Relaxed surfaces of SiCu2S3 (Cc)

Miller indices refer to the conventional cell with roughly a = 10.9 Å, b = 6.3 Å, c = 7.0 Å, beta = 121.0°. A slab's termination, or an adsorbate's site, needn't be the most stable one. Unless it was free, the lattice is the bulk crystal's, which may come from another functional.

A (010) slab with H added as an adsorbate (12 Cu, 1 H, 18 S and 6 Si atoms), relaxed in r2SCAN with the first 18 atoms held:
37
Lattice="7.01 0 0 -1.4335 9.4516 0 0 0 21.6662" pbc="T T F"
S 5.582 5.12 5.391
Si 0.04 0.111 5.584
S 3.801 1.827 5.756
S 0.497 8.324 6.016
Cu 5.568 3.152 6.287
Cu 4.046 6.242 6.413
Cu 2.086 2.941 6.543
Si 3.484 0.085 6.926
S 0.219 1.85 6.921
Cu -0.139 6.086 6.884
S 3.953 8.404 6.942
S 2.148 5.118 7.018
S 2.954 0.418 8.983
Cu 1.017 1.603 9.023
S -0.489 6.674 9.041
S 4.611 3.696 9.102
Si 2.694 4.874 9.065
Cu 4.614 7.895 9.089
Cu 4.512 1.617 10.138
S 1.099 3.698 10.066
Si 6.2 4.879 10.1
S 3.021 6.661 10.138
Cu 1.123 7.889 10.052
S 6.454 0.434 10.197
Si 6.945 0.172 12.249
S 3.681 1.933 12.244
S 5.663 5.132 12.157
S 0.43 8.389 12.229
Cu 3.375 5.968 12.255
Cu 5.602 2.957 12.639
Cu 0.591 6.21 12.803
Cu 1.978 3.172 12.945
S 3.948 8.338 13.143
Si 3.546 0.06 13.195
S 0.264 1.821 13.502
S 2.138 5.128 13.855
H 3.153 0.164 14.611

A (010) slab (12 Cu, 18 S and 6 Si atoms), relaxed in r2SCAN with the first 18 atoms held:
36
Lattice="7.01 0 0 -1.4335 9.4516 0 0 0 21.6662" pbc="T T F"
S 5.582 5.12 5.391
Si 0.04 0.111 5.584
S 3.801 1.827 5.756
S 0.497 8.324 6.016
Cu 5.568 3.152 6.287
Cu 4.046 6.242 6.413
Cu 2.086 2.941 6.543
Si 3.484 0.085 6.926
S 0.219 1.85 6.921
Cu -0.139 6.086 6.884
S 3.953 8.404 6.942
S 2.148 5.118 7.018
S 2.954 0.418 8.983
Cu 1.017 1.603 9.023
S -0.489 6.674 9.041
S 4.611 3.696 9.102
Si 2.694 4.874 9.065
Cu 4.614 7.895 9.089
Cu 4.525 1.601 10.142
S 1.106 3.695 10.063
Si 6.199 4.874 10.101
S 3.016 6.674 10.127
Cu 1.109 7.894 10.076
S 6.462 0.416 10.188
S 5.652 5.113 12.148
Si 6.994 0.082 12.244
S 3.727 1.845 12.246
S 0.453 8.4 12.226
Cu 3.377 6.093 12.286
Cu 5.595 2.936 12.629
Cu 0.536 6.238 12.756
Cu 2.07 3.15 12.883
S 4.009 8.321 13.16
S 0.302 1.825 13.415
Si 3.547 0.108 13.583
S 2.08 5.122 13.772

A (010) slab (12 Cu, 18 S and 6 Si atoms), relaxed in HSE06+D4 with the first 18 atoms held:
36
Lattice="7.01 0 0 -1.4335 9.4516 0 0 0 21.6662" pbc="T T F"
S 5.582 5.12 5.391
Si 0.04 0.111 5.584
S 3.801 1.827 5.756
S 0.497 8.324 6.016
Cu 5.568 3.152 6.287
Cu 4.046 6.242 6.413
Cu 2.086 2.941 6.543
Si 3.484 0.085 6.926
S 0.219 1.85 6.921
Cu -0.139 6.086 6.884
S 3.953 8.404 6.942
S 2.148 5.118 7.018
S 2.954 0.418 8.983
Cu 1.017 1.603 9.023
S -0.489 6.674 9.041
S 4.611 3.696 9.102
Si 2.694 4.874 9.065
Cu 4.614 7.895 9.089
Cu 4.528 1.638 10.134
S 1.085 3.701 10.051
Si 6.177 4.895 10.084
S 3.019 6.638 10.132
Cu 1.115 7.893 10.089
S 6.461 0.43 10.172
S 5.657 5.108 12.111
Si 6.888 0.245 12.209
S 3.495 2.014 12.214
Cu 3.382 5.79 12.177
S 0.333 8.303 12.318
Cu 1.602 3.433 12.367
Si 2.139 9.44 12.351
Cu 5.524 2.888 12.58
Cu 0.604 6.039 12.854
S 3.831 8.401 13.04
S 0.256 1.825 13.456
S 2.228 4.993 13.84

A (010) slab with H added as an adsorbate (12 Cu, 1 H, 18 S and 6 Si atoms), relaxed in HSE06+D4 with the first 18 atoms held:
37
Lattice="7.01 0 0 -1.4335 9.4516 0 0 0 21.6662" pbc="T T F"
S 5.582 5.12 5.391
Si 0.04 0.111 5.584
S 3.801 1.827 5.756
S 0.497 8.324 6.016
Cu 5.568 3.152 6.287
Cu 4.046 6.242 6.413
Cu 2.086 2.941 6.543
Si 3.484 0.085 6.926
S 0.219 1.85 6.921
Cu -0.139 6.086 6.884
S 3.953 8.404 6.942
S 2.148 5.118 7.018
S 2.954 0.418 8.983
Cu 1.017 1.603 9.023
S -0.489 6.674 9.041
S 4.611 3.696 9.102
Si 2.694 4.874 9.065
Cu 4.614 7.895 9.089
Cu 1.126 7.891 10.044
Cu 4.538 1.603 10.09
S 1.091 3.718 10.055
Si 6.19 4.887 10.075
S 3.025 6.646 10.12
S 6.473 0.426 10.191
S 5.664 5.132 12.121
Si 6.931 0.159 12.224
S 3.661 1.917 12.18
Cu 3.344 5.903 12.215
S 0.413 8.408 12.215
Cu 5.577 2.954 12.624
Cu 1.934 3.166 12.812
Cu 0.59 6.223 12.778
S 3.921 8.343 13.094
Si 3.532 0.074 13.155
S 0.249 1.793 13.474
S 2.108 5.082 13.82
H 3.15 0.186 14.574
